Relaxed structures from a DFT study of an O vacancy near the interface of HfO2 on Ge(001)

They can include metastable forms and reference structures, such as a clean host or a free molecule. Learned potentials proposed many of the starting structures, and made any amorphous part.

A reaction's end (Ge88H5Hf37O85, charge +1), relaxed in r2SCAN:
215
Lattice="11.3521 0 0 0 11.3521 0 -0.0988 -0.4446 27.7928" pbc="T T T"
Ge 0.231 2.445 0.497
Ge 5.775 7.95 0.548
Ge 11.037 8.733 0.462
Ge 2.566 0.088 0.604
Ge 5.02 3.219 0.633
Ge 8.059 5.525 0.572
Ge 3.211 4.99 0.652
Ge 8.734 11.247 0.709
Ge 9.746 7.006 1.694
Ge 7.008 9.768 1.73
Ge 4.123 1.373 1.935
Ge 1.37 4.074 1.941
Ge 6.836 4.058 2.034
Ge 4.116 6.864 1.957
Ge 1.243 9.881 1.954
Ge 10.009 1.363 2.096
Ge 11.203 5.575 3.159
Ge 5.577 11.202 3.189
Ge 2.695 8.388 3.262
Ge 8.403 8.386 3.252
Ge 2.682 2.647 3.441
Ge 8.402 2.715 3.353
Ge 5.551 5.559 3.462
Ge 11.292 11.214 3.508
Ge 6.984 1.223 4.685
Ge 9.829 4.188 4.701
Ge 1.274 6.94 4.651
Ge 4.16 9.806 4.668
Ge 4.115 4.095 4.786
Ge 7.009 7.009 4.757
Ge 9.793 9.762 4.752
Ge 1.334 1.27 4.896
Ge 5.572 2.658 6.114
Ge 2.686 5.539 6.11
Ge 11.234 8.332 6.112
Ge 5.564 8.409 6.134
Ge 8.385 11.197 6.129
Ge 11.218 2.739 6.165
Ge 8.421 5.581 6.151
Ge 2.781 11.176 6.195
Ge 9.786 1.283 7.54
Ge 6.977 4.114 7.504
Ge 4.12 6.953 7.504
Ge 1.31 9.731 7.531
Ge 4.19 1.27 7.586
Ge 1.314 4.137 7.565
Ge 9.849 6.958 7.592
Ge 6.998 9.805 7.563
Ge 8.378 2.725 8.939
Ge 5.54 5.529 8.909
Ge 11.234 11.179 8.898
Ge 2.75 2.715 8.96
Ge 11.26 5.524 8.988
Ge 2.704 8.307 8.955
Ge 8.435 8.409 8.978
Ge 5.601 11.201 8.981
Ge 1.3 1.242 10.276
Ge 6.981 6.951 10.297
Ge 4.158 9.728 10.297
Ge 6.985 1.313 10.37
Ge 9.831 4.1 10.357
Ge 4.146 4.158 10.408
Ge 1.313 6.909 10.436
Ge 9.872 9.807 10.43
Ge 2.75 -0.179 11.625
Ge 11.232 2.608 11.71
Ge 8.436 5.607 11.707
Ge 5.544 8.308 11.729
Ge 8.454 -0.041 11.774
Ge 5.56 2.713 11.792
Ge 2.674 5.475 11.901
Ge 11.297 8.348 11.865
Ge 6.956 9.872 13.006
Ge 4.001 1.308 13.09
Ge 7.161 4.056 13.099
Ge 1.216 3.973 13.233
Ge 1.42 9.815 13.173
Ge 9.873 1.264 13.311
Ge 4.141 6.925 13.261
Ge 9.859 6.932 13.278
Ge 5.439 -0.151 14.343
Ge 2.02 1.959 14.424
Ge 5.9 5.665 14.35
Ge 9.02 3.241 14.511
Ge 10.76 5.005 14.468
Ge 8.229 8.401 14.45
Ge 0.266 0.077 14.584
Ge 3.132 8.733 14.597
O 6.854 7.206 14.704
O 4.318 10.046 15.229
H 6.234 0.567 15.447
H 11.217 5.235 15.898
O 2.449 1.997 16.089
O 5.995 5.273 16.093
O 8.617 3.04 16.22
O 2.588 8.419 16.221
O 8.128 8.837 16.188
O -0.031 10.736 16.198
O 3.222 5.445 16.319
H 2.303 10.878 16.33
O 8.628 5.959 16.713
Hf 6.835 7.18 16.851
O 0.238 7.647 16.877
O 5.127 8.048 17.163
O 2.376 10.737 17.283
O 5.866 3.074 17.444
Hf 2.094 6.721 17.39
O 4.529 0.713 17.523
Hf 7.646 4.243 17.503
Hf 4.44 9.858 17.51
O 8.404 0.541 17.561
Hf 4.378 4.594 17.677
Hf 0.621 9.469 17.75
O 6.354 10.412 17.766
Hf 2.679 1.413 17.984
O 0.543 5.531 18.029
Hf 6.446 1.214 18.069
Hf 10.092 6.756 18.11
Hf 8.389 9.907 18.133
O 2.687 3.423 18.218
O 10.113 8.857 18.339
O 6.121 5.678 18.413
O 0.617 1.55 18.648
O 7.814 7.817 18.557
Hf 9.798 1.59 18.717
O 3.407 5.959 18.832
O 2.018 8.251 18.802
O 10.39 3.578 18.897
O 7.985 2.69 18.958
O 8.519 5.29 19.045
Hf 0.978 3.913 19.198
O 9.915 -0.271 19.482
O 4.145 9.885 19.513
O 1.116 10.377 19.625
O 5.865 0.932 19.945
O 3.007 1.161 20.008
O 4.529 3.775 20.009
Hf 6.997 6.574 19.989
O 7.64 10.173 20.027
O 10.413 6.718 20.056
Hf 9.123 4.026 20.539
O 6.024 8.216 20.585
Hf 0.921 0.759 20.709
O 1.484 5.217 20.701
Hf 2.486 9.121 20.654
O 9.953 1.922 20.805
Hf 3.518 5.442 20.801
Hf 5.74 10.297 20.781
O 1.172 2.762 20.918
Hf 4.565 2.102 21.06
Hf 9.195 10.391 21.275
O 8.011 5.577 21.406
O 3.361 7.364 21.359
O 5.479 5.846 21.499
O 10.561 4.572 21.811
Hf 10.837 6.797 21.966
O 0.833 8.41 21.961
O 9.367 8.528 21.982
O 4.149 9.61 22.045
O 1.987 10.873 22.01
O 8.072 3.167 22.127
O 10.875 -0.15 22.172
O 5.404 0.398 22.369
Hf 5.124 7.787 22.418
O 8.223 0.294 22.485
Hf 1.066 4.01 22.538
O 3.252 1.821 22.585
O 3.096 4.452 22.565
O 5.392 3.213 22.718
O 6.741 9.365 22.749
Hf 6.79 4.643 22.777
Hf 9.541 1.916 22.866
Hf 3.577 -0.055 23.373
O 0.213 2.19 23.358
O 0.822 5.912 23.395
O 6.723 6.826 23.438
Hf 0.611 9.867 23.367
O 9.515 6.485 23.529
Hf 8.302 8.192 23.794
Hf 6.7 -0.165 23.976
Hf 3.802 3.292 24.073
O 4.538 7.551 24.343
O 2.414 9.81 24.253
O 10.342 9.073 24.399
O 9.398 3.413 24.47
O 1.767 3.738 24.618
O 9.398 0.923 24.682
O 7.225 4.726 24.726
O 4.935 10.508 24.72
O 0.332 -0.136 25.04
O 2.967 1.426 24.974
O 6.845 1.6 24.994
O 4.677 4.822 25.027
O 7.984 9.913 24.981
Hf 0.995 1.786 25.202
Hf 9.215 5.401 25.184
Hf 1.408 5.761 25.391
Hf 5.957 6.344 25.362
O 8.056 7.073 25.592
Hf 3.576 8.866 25.621
Hf 9.805 10.57 25.638
O 2.12 7.544 25.795
Hf 8.445 2.298 25.87
O 10.958 5.698 26.084
O 10.906 2.351 26.645
O 5.138 7.855 26.709
O 2.406 4.888 26.918
H 0.247 7.922 26.94
H 5.399 2.365 27.023
O 8.538 4.128 26.981
O 8.562 0.494 27.054
O 3.25 10.019 27.215
O 1.402 0.888 27.579
O 6.583 6.047 27.632
O 9.856 9.689 27.611

A reaction's end (Ge88H5Hf37O85, charge +1), relaxed in r2SCAN:
215
Lattice="11.3521 0 0 0 11.3521 0 -0.0988 -0.4446 27.7928" pbc="T T T"
Ge 11.081 8.806 0.419
Ge 0.36 2.478 0.479
Ge 8.172 5.529 0.517
Ge 5.874 7.963 0.502
Ge 2.677 0.08 0.589
Ge 5.125 3.245 0.647
Ge 3.312 5.015 0.675
Ge 8.757 11.336 0.669
Ge 9.836 7.037 1.657
Ge 7.081 9.805 1.711
Ge 4.214 1.392 1.932
Ge 4.217 6.907 1.947
Ge 1.307 9.918 1.937
Ge 1.47 4.099 1.957
Ge 6.945 4.107 2.028
Ge 10.091 1.413 2.053
Ge 11.294 5.62 3.148
Ge 2.774 8.428 3.245
Ge 8.491 8.422 3.227
Ge 5.667 11.232 3.194
Ge 8.5 2.757 3.345
Ge 2.786 2.679 3.449
Ge 5.65 5.604 3.455
Ge 0.008 11.264 3.487
Ge 1.362 6.985 4.649
Ge 7.08 1.267 4.683
Ge 9.915 4.237 4.699
Ge 4.233 9.848 4.666
Ge 9.871 9.805 4.745
Ge 4.218 4.143 4.792
Ge 7.094 7.059 4.754
Ge 1.411 1.314 4.89
Ge 5.675 2.704 6.124
Ge 2.778 5.591 6.116
Ge 11.32 8.384 6.111
Ge 5.642 8.456 6.135
Ge 8.469 11.243 6.141
Ge 11.307 2.793 6.168
Ge 8.504 5.631 6.151
Ge 2.859 11.225 6.195
Ge 9.88 1.334 7.55
Ge 7.077 4.161 7.525
Ge 4.198 7.015 7.526
Ge 1.388 9.791 7.542
Ge 4.276 1.319 7.587
Ge 1.4 4.196 7.574
Ge 9.926 7.012 7.592
Ge 7.065 9.855 7.573
Ge -0.033 -0.117 8.928
Ge 5.624 5.58 8.918
Ge 5.67 -0.1 9.005
Ge 2.837 2.764 8.963
Ge 8.494 2.778 8.968
Ge -0.012 5.589 8.995
Ge 2.782 8.39 8.983
Ge 8.511 8.463 8.983
Ge 1.392 1.307 10.306
Ge 7.054 7.012 10.302
Ge 7.09 1.351 10.375
Ge 4.22 4.207 10.411
Ge 9.95 4.16 10.401
Ge 1.359 7.007 10.447
Ge 4.212 9.817 10.363
Ge 9.938 9.865 10.45
Ge 2.787 -0.088 11.731
Ge 8.524 5.672 11.707
Ge 5.62 8.372 11.74
Ge 8.539 0.002 11.822
Ge 0.016 2.666 11.782
Ge 5.674 2.768 11.771
Ge 2.741 5.568 11.863
Ge -0.021 8.427 11.924
Ge 4.189 1.353 13.124
Ge 7.265 4.101 13.073
Ge 7.044 9.896 13.052
Ge 4.197 6.973 13.228
Ge 9.963 1.349 13.348
Ge 1.299 4.136 13.271
Ge 9.887 6.982 13.329
Ge 1.482 9.858 13.281
Ge 5.914 5.644 14.281
Ge 5.522 -0.172 14.424
Ge 10.796 5.075 14.528
Ge 8.204 8.366 14.526
Ge 2.615 2.514 14.591
Ge 9.07 3.296 14.556
Ge 3.197 8.735 14.627
Ge 0.11 -0.052 14.746
O 6.777 7.227 14.681
H 1.381 1.278 14.85
O 4.351 10.049 15.218
H 6.309 0.496 15.564
O 5.888 5.19 15.992
H 11.254 5.315 15.955
O 3.228 2.634 16.2
O 8.605 3.017 16.238
O 2.608 8.45 16.227
O 8.014 8.816 16.238
O 10.926 10.859 16.322
O 3.017 5.575 16.377
O 8.48 5.936 16.653
Hf 6.589 7.116 16.834
O 0.05 7.918 16.996
O 4.988 8.102 17.145
O 4.37 0.559 17.431
Hf 7.45 4.181 17.438
Hf 1.853 6.901 17.422
O 8.132 0.48 17.506
O 5.71 3.026 17.477
Hf 4.047 9.838 17.549
O 2.097 10.71 17.47
Hf 3.963 4.394 17.623
Hf 2.493 1.317 17.94
O 0.28 5.633 17.887
Hf 6.265 1.13 18.017
Hf 0.291 9.713 18.051
O 2.227 3.355 18.249
Hf 9.84 6.698 18.153
Hf 8.186 9.808 18.161
O 6.129 10.298 18.196
O 5.807 5.626 18.346
O 7.592 7.71 18.514
O 0.507 1.216 18.61
Hf 9.748 1.524 18.556
O 9.873 8.598 18.782
O 7.989 2.685 18.925
O 8.295 5.245 18.941
O 2.841 5.714 18.918
O 1.877 8.349 18.873
O 9.883 10.872 18.912
O 10.432 3.469 18.962
Hf 0.856 4.303 19.336
O 3.954 9.892 19.563
O 5.777 0.981 19.906
O 2.914 1.117 19.886
O 4.292 3.759 19.936
Hf 6.761 6.452 19.916
O 0.697 10.253 20.033
O 10.264 6.095 20.135
O 7.732 10.177 20.137
Hf 9.051 4.046 20.451
O 5.949 8.172 20.508
O 10.061 1.394 20.645
Hf 5.731 10.253 20.587
Hf 0.952 0.857 20.78
O 1.23 2.881 20.844
Hf 2.43 9.119 20.755
Hf 3.408 5.435 20.883
Hf 4.489 2.101 21.002
O 1.256 5.457 21.029
Hf 9.52 10.4 21.017
O 7.866 5.487 21.315
O 3.347 7.366 21.343
O 5.373 5.79 21.484
O 10.442 3.991 21.911
Hf 10.962 6.728 21.932
O 9.514 8.564 21.897
O 8.043 3.041 22.012
O 4.18 9.579 22.035
O 2.016 10.848 22.039
O 0.879 8.314 22.099
O 5.425 0.354 22.26
O 10.919 -0.169 22.352
O 8.359 0.166 22.385
Hf 5.159 7.781 22.408
O 3.215 1.775 22.53
O 5.347 3.179 22.61
Hf 1.006 3.905 22.637
O 3.037 4.42 22.588
O 6.746 9.24 22.723
Hf 9.627 1.869 22.765
Hf 6.795 4.54 22.751
Hf 3.643 -0.105 23.337
O 0.338 2.038 23.351
O 9.521 6.429 23.361
O 6.754 6.727 23.377
O 0.641 5.748 23.523
Hf 0.618 9.84 23.455
Hf 8.369 8.19 23.654
Hf 6.787 -0.203 23.778
Hf 3.826 3.242 24.054
O 4.582 7.492 24.328
O 2.457 9.833 24.295
O 9.495 3.392 24.409
O 10.342 9.026 24.431
O 9.385 0.951 24.633
O 5.008 10.444 24.647
O 1.809 3.685 24.683
O 7.329 4.61 24.7
O 6.807 1.594 24.801
O 4.792 4.747 24.945
O 7.99 9.882 24.896
O 3.071 1.4 24.959
O 0.328 -0.188 25.133
Hf 9.323 5.384 25.076
Hf 1.089 1.704 25.234
Hf 6.052 6.308 25.305
Hf 1.415 5.73 25.456
O 8.12 7.02 25.476
Hf 3.659 8.853 25.584
Hf 9.75 10.582 25.598
Hf 8.349 2.354 25.71
O 2.168 7.519 25.725
O 10.962 5.731 26.16
O 11.081 2.411 26.639
O 5.228 7.825 26.661
O 8.605 4.117 26.933
O 2.503 4.922 26.945
H 0.302 8.023 26.892
O 8.534 0.553 26.997
H 5.5 2.4 27.031
O 3.356 9.969 27.23
O 1.535 0.903 27.573
O 6.692 6.062 27.608
O 9.863 9.743 27.592

A reaction's end (Ge88H5Hf37O85, charge +1), relaxed in r2SCAN:
215
Lattice="11.3521 0 0 0 11.3521 0 -0.0988 -0.4446 27.7928" pbc="T T T"
Ge 0.269 2.435 0.47
Ge 8.113 5.5 0.535
Ge 5.82 7.931 0.526
Ge 11.053 8.738 0.45
Ge 2.6 0.072 0.582
Ge 5.066 3.201 0.649
Ge 3.264 4.966 0.671
Ge 8.744 11.261 0.681
Ge 9.775 6.997 1.678
Ge 7.035 9.763 1.716
Ge 4.148 1.356 1.932
Ge 1.396 4.063 1.931
Ge 4.156 6.861 1.948
Ge 1.265 9.883 1.943
Ge 6.883 4.063 2.028
Ge 10.036 1.362 2.072
Ge 11.231 5.571 3.15
Ge 2.724 8.386 3.25
Ge 8.43 8.381 3.24
Ge 5.604 11.19 3.186
Ge 8.437 2.713 3.346
Ge 2.705 2.638 3.437
Ge 5.586 5.558 3.458
Ge 11.311 11.216 3.498
Ge 1.3 6.939 4.642
Ge 7.011 1.222 4.678
Ge 9.855 4.189 4.699
Ge 4.182 9.803 4.667
Ge 9.813 9.761 4.746
Ge 4.14 4.095 4.779
Ge 7.033 7.013 4.758
Ge 1.351 1.27 4.896
Ge 5.595 2.656 6.11
Ge 2.709 5.542 6.109
Ge 8.444 5.582 6.15
Ge 11.258 8.332 6.104
Ge 5.583 8.41 6.139
Ge 8.403 11.197 6.132
Ge 11.239 2.744 6.171
Ge 2.802 11.176 6.193
Ge 9.803 1.286 7.546
Ge 6.995 4.116 7.502
Ge 4.134 6.96 7.513
Ge 1.33 9.732 7.53
Ge 4.21 1.272 7.587
Ge 1.332 4.146 7.572
Ge 9.869 6.964 7.589
Ge 7.011 9.812 7.573
Ge 8.389 2.728 8.947
Ge 5.555 5.529 8.908
Ge 11.258 11.182 8.899
Ge 5.612 -0.144 9.001
Ge 2.769 2.718 8.961
Ge 11.274 5.536 8.998
Ge 2.717 8.319 8.971
Ge 8.457 8.416 8.979
Ge 1.317 1.25 10.282
Ge 6.991 6.962 10.287
Ge 4.153 9.751 10.33
Ge 7 1.321 10.393
Ge 9.84 4.107 10.364
Ge 4.16 4.161 10.411
Ge 9.893 9.818 10.434
Ge 1.315 6.929 10.454
Ge 2.743 -0.153 11.679
Ge 11.24 2.607 11.711
Ge 8.434 5.616 11.705
Ge 5.561 8.317 11.727
Ge 8.491 -0.028 11.788
Ge 5.563 2.722 11.815
Ge 2.681 5.478 11.894
Ge 11.304 8.376 11.898
Ge 6.99 9.876 13
Ge 7.168 4.07 13.112
Ge 4.021 1.32 13.15
Ge 1.233 3.961 13.223
Ge 4.144 6.934 13.242
Ge 1.401 9.858 13.246
Ge 9.918 1.263 13.341
Ge 9.85 6.935 13.278
Ge 5.493 -0.147 14.354
Ge 10.768 5.005 14.438
Ge 5.882 5.665 14.363
Ge 2.054 2 14.51
Ge 9.03 3.243 14.509
Ge 8.204 8.38 14.468
Ge 3.172 8.774 14.566
Ge 0.277 0.112 14.722
O 6.785 7.237 14.716
O 4.399 10.024 15.207
H 6.295 0.557 15.466
H 11.218 5.258 15.865
O 5.968 5.28 16.114
O 2.466 2.318 16.167
O 8.618 3.057 16.227
O 2.702 8.418 16.196
O 8.079 8.833 16.202
O 11.129 10.858 16.311
O 3.193 5.449 16.418
O 8.575 5.982 16.686
Hf 6.722 7.21 16.867
O 0.228 7.833 16.909
H 1.951 3.675 17.33
O 5.048 8.059 17.265
Hf 2.065 6.845 17.377
O 2.277 10.718 17.392
O 8.299 0.545 17.503
O 4.432 0.715 17.476
O 5.786 3.091 17.464
Hf 7.585 4.249 17.461
Hf 4.238 9.882 17.483
Hf 4.309 4.592 17.791
O 0.486 5.58 17.779
O 6.244 10.406 17.819
Hf 2.511 1.274 17.918
Hf 0.537 9.652 17.897
Hf 6.355 1.187 18.024
Hf 10.036 6.815 18.003
Hf 8.294 9.913 18.112
O 2.259 3.524 18.245
O 5.989 5.691 18.449
O 10.011 8.804 18.453
O 0.508 1.264 18.643
Hf 9.787 1.548 18.621
O 7.752 7.782 18.552
O 1.997 8.326 18.818
O 7.962 2.681 18.943
O 10.396 3.551 18.9
O 3.147 5.9 18.936
O 8.432 5.261 19.014
O 9.799 11.025 19.332
Hf 0.682 4.486 19.465
O 4.083 9.925 19.535
O 0.967 10.337 19.835
O 5.798 0.953 19.914
O 2.926 1.185 19.938
O 4.361 3.778 19.919
O 10.586 6.38 19.913
Hf 6.951 6.551 19.988
O 7.603 10.153 20.038
Hf 9.025 3.935 20.476
O 5.988 8.197 20.566
Hf 0.928 0.894 20.728
O 10.013 1.83 20.747
Hf 2.479 9.153 20.681
Hf 5.707 10.295 20.726
O 1.246 2.958 20.802
Hf 3.488 5.481 20.894
Hf 4.492 2.103 21.001
O 1.397 5.562 21.05
Hf 9.248 10.323 21.176
O 7.973 5.495 21.377
O 3.387 7.397 21.384
O 5.448 5.816 21.506
O 10.577 4.449 21.681
O 9.385 8.438 21.848
Hf 10.946 6.702 21.9
O 0.844 8.353 22.001
O 1.982 10.896 22.036
O 8.074 3.083 22.12
O 4.163 9.611 22.057
O 10.853 -0.174 22.168
O 5.402 0.391 22.338
O 8.253 0.205 22.432
Hf 5.157 7.797 22.431
O 3.222 1.804 22.549
O 5.364 3.192 22.63
Hf 1.051 3.963 22.607
O 3.068 4.426 22.596
O 6.751 9.304 22.743
Hf 9.568 1.818 22.803
Hf 6.792 4.585 22.781
O 0.282 2.09 23.275
Hf 3.592 -0.082 23.364
O 9.555 6.439 23.437
O 6.754 6.771 23.409
Hf 0.621 9.859 23.351
O 0.698 5.79 23.521
Hf 8.353 8.154 23.719
Hf 6.718 -0.207 23.921
Hf 3.823 3.245 24.059
O 2.433 9.769 24.244
O 4.572 7.504 24.346
O 10.325 9.049 24.334
O 9.499 3.377 24.416
O 9.429 0.89 24.648
O 1.78 3.671 24.652
O 7.314 4.666 24.711
O 4.961 10.47 24.698
O 6.878 1.583 24.91
O 4.779 4.765 24.942
O 7.989 9.871 24.946
O 0.343 -0.196 25.049
O 3.001 1.381 24.955
Hf 9.298 5.372 25.113
Hf 1.021 1.717 25.19
Hf 6.026 6.316 25.342
Hf 1.405 5.708 25.462
O 8.118 7.034 25.524
Hf 3.597 8.827 25.607
Hf 9.789 10.53 25.61
Hf 8.468 2.297 25.8
O 2.145 7.49 25.793
O 10.959 5.675 26.174
O 10.95 2.328 26.614
O 5.182 7.825 26.685
O 2.5 4.834 26.908
H 0.266 7.944 26.924
O 8.568 0.491 27.012
H 5.428 2.36 27.029
O 8.582 4.09 26.953
O 3.276 9.984 27.202
O 1.448 0.881 27.547
O 6.64 6.034 27.598
O 9.86 9.684 27.593

A reaction's end (Ge88H5Hf37O85, charge +1), relaxed in r2SCAN:
215
Lattice="11.3521 0 0 0 11.3521 0 -0.0988 -0.4446 27.7928" pbc="T T T"
Ge 0.372 2.427 0.525
Ge 8.217 5.497 0.545
Ge 5.92 7.909 0.508
Ge 11.152 8.726 0.501
Ge 2.675 0.044 0.619
Ge 3.343 4.976 0.602
Ge 5.156 3.207 0.653
Ge 8.83 11.255 0.709
Ge 9.859 6.998 1.713
Ge 7.108 9.765 1.725
Ge 4.229 1.363 1.938
Ge 1.495 4.099 1.928
Ge 4.226 6.869 1.925
Ge 6.97 4.074 2.042
Ge 1.338 9.889 2.001
Ge 10.111 1.37 2.103
Ge 11.322 5.588 3.176
Ge 5.689 11.207 3.203
Ge 2.811 8.392 3.271
Ge 8.507 8.398 3.261
Ge 2.804 2.676 3.44
Ge 8.514 2.725 3.373
Ge 5.659 5.579 3.453
Ge 0.034 11.239 3.54
Ge 7.087 1.243 4.707
Ge 9.934 4.211 4.721
Ge 1.382 6.964 4.675
Ge 4.258 9.828 4.687
Ge 4.228 4.129 4.803
Ge 7.096 7.037 4.769
Ge 9.882 9.785 4.778
Ge 1.436 1.317 4.907
Ge 5.682 2.692 6.139
Ge 2.793 5.575 6.141
Ge -0.018 8.367 6.137
Ge 11.324 2.779 6.196
Ge 8.515 5.615 6.164
Ge 5.658 8.442 6.162
Ge 2.878 11.219 6.209
Ge 8.479 11.226 6.169
Ge 7.082 4.154 7.541
Ge 4.206 7.009 7.55
Ge 4.286 1.316 7.608
Ge 9.886 1.327 7.572
Ge 1.408 4.19 7.603
Ge 9.928 7.004 7.612
Ge 1.397 9.791 7.558
Ge 7.076 9.845 7.604
Ge -0.031 -0.122 8.947
Ge 5.633 5.577 8.941
Ge 5.683 -0.096 9.027
Ge 2.849 2.763 8.991
Ge 8.496 2.776 8.987
Ge -0.013 5.586 9.018
Ge 2.789 8.394 9.002
Ge 8.514 8.451 9.017
Ge 1.39 1.312 10.32
Ge 7.05 7.005 10.344
Ge 7.092 1.363 10.406
Ge 4.232 4.215 10.441
Ge 9.935 4.168 10.424
Ge 4.221 9.827 10.377
Ge 1.355 7.013 10.46
Ge 9.934 9.87 10.474
Ge 2.796 -0.076 11.734
Ge 0.013 2.685 11.786
Ge 5.686 2.785 11.816
Ge 8.514 5.667 11.761
Ge 5.617 8.387 11.77
Ge 8.53 0.007 11.852
Ge 2.741 5.585 11.876
Ge -0.027 8.43 11.939
Ge 4.179 1.373 13.135
Ge 7.029 9.91 13.095
Ge 7.244 4.129 13.171
Ge 1.293 4.158 13.271
Ge 4.168 7.009 13.253
Ge 1.49 9.867 13.264
Ge 9.966 1.376 13.353
Ge 9.878 7.002 13.364
Ge 5.871 5.704 14.334
Ge 5.479 -0.16 14.44
Ge 2.576 2.526 14.576
Ge 9.117 3.332 14.587
Ge 10.828 5.114 14.563
Ge 8.197 8.387 14.577
Ge 0.096 -0.071 14.703
O 6.754 7.269 14.746
Ge 3.153 8.753 14.677
H 1.425 1.278 14.816
O 4.287 10.085 15.24
H 6.262 0.51 15.57
O 5.755 5.287 16.049
H 11.25 5.336 16.009
O 10.827 10.604 16.146
O 3.138 2.749 16.203
O 8.748 3.02 16.321
O 2.53 8.511 16.28
O 8.04 8.81 16.303
O 2.885 5.646 16.351
O 8.393 5.93 16.69
Hf 6.553 7.179 16.908
O 11.278 7.982 17.101
O 7.949 0.5 17.213
O 4.972 8.211 17.184
O 4.278 0.639 17.404
O 0.297 1.615 17.384
O 5.652 3.097 17.427
Hf 7.411 4.244 17.475
Hf 1.785 6.945 17.472
O 2.007 10.793 17.521
Hf 3.904 4.491 17.586
Hf 3.975 9.938 17.592
Hf 2.306 1.457 17.796
Hf 9.697 1.696 17.859
O 0.215 5.668 17.906
Hf 6.181 1.208 18
Hf 0.223 9.831 18.044
Hf 8.15 9.982 18.134
Hf 9.775 6.918 18.161
O 2.167 3.508 18.307
O 6.089 10.366 18.272
O 5.868 5.671 18.39
O 7.678 7.712 18.558
O 9.858 -0.139 18.674
O 7.877 2.591 18.811
O 2.986 5.926 18.859
O 1.754 8.471 18.917
O 9.834 8.897 18.911
O 10.323 3.307 18.995
O 8.324 5.143 19.025
Hf 0.667 4.292 19.342
O 3.935 9.94 19.595
O 2.647 1.182 19.785
O 5.652 1.017 19.903
O 4.236 3.794 19.874
Hf 6.832 6.424 19.988
O 10.23 6.493 20.018
O 7.803 10.356 20.126
O 0.5 10.519 20.074
Hf 8.901 3.754 20.477
O 6.033 8.184 20.54
Hf 5.77 10.275 20.593
O 1.146 2.927 20.834
Hf 3.363 5.472 20.816
Hf 2.417 9.119 20.769
O 10.179 1.355 20.942
Hf 4.284 2.098 20.87
O 1.235 5.519 20.926
Hf 9.712 10.398 20.878
Hf 0.972 0.931 21.225
O 7.774 5.254 21.348
O 3.341 7.396 21.337
O 5.325 5.785 21.479
O 10.419 4.362 21.658
Hf 10.862 6.736 21.851
O 9.502 8.571 21.884
O 0.868 8.27 22.019
O 4.224 9.573 22.022
O 8.022 2.903 22.139
O 2.022 10.721 22.115
O 5.437 0.329 22.313
O 3.043 1.661 22.411
Hf 5.158 7.767 22.407
O 8.394 0.008 22.496
O 5.216 3.056 22.523
O 2.914 4.369 22.492
O 10.92 10.954 22.519
Hf 0.866 3.98 22.588
Hf 9.49 1.62 22.849
Hf 6.658 4.433 22.822
O 6.738 9.217 22.794
O 0.354 1.954 23.142
O 9.478 6.425 23.33
O 6.766 6.703 23.335
Hf 3.665 -0.166 23.358
O 0.63 5.802 23.523
Hf 0.671 9.63 23.525
Hf 8.391 8.204 23.629
Hf 6.783 -0.257 23.822
Hf 3.685 3.213 23.938
O 2.572 9.662 24.249
O 4.611 7.47 24.339
O 9.698 3.406 24.436
O 10.393 8.859 24.51
O 1.665 3.639 24.612
O 4.895 4.681 24.622
O 7.325 1.527 24.719
O 7.404 4.612 24.691
O 5.021 10.486 24.738
O 9.894 0.941 24.804
O 2.919 1.361 24.852
O 8.095 9.897 24.915
Hf 9.34 5.398 25.033
Hf 0.894 1.6 25.121
O 0.517 10.941 25.229
Hf 6.113 6.288 25.255
Hf 1.392 5.683 25.436
O 8.105 7.026 25.466
Hf 3.676 8.778 25.642
Hf 9.873 10.446 25.658
Hf 8.74 2.308 25.839
O 2.181 7.454 25.782
O 10.968 5.703 26.183
O 11.02 2.337 26.693
O 5.276 7.766 26.666
O 2.651 4.801 26.799
O 8.662 0.454 27.03
H 5.534 2.368 27.037
O 8.671 4.098 26.963
H 0.407 7.928 26.997
O 3.346 9.923 27.262
O 1.514 0.852 27.622
O 6.74 6.012 27.622
O 9.934 9.643 27.651
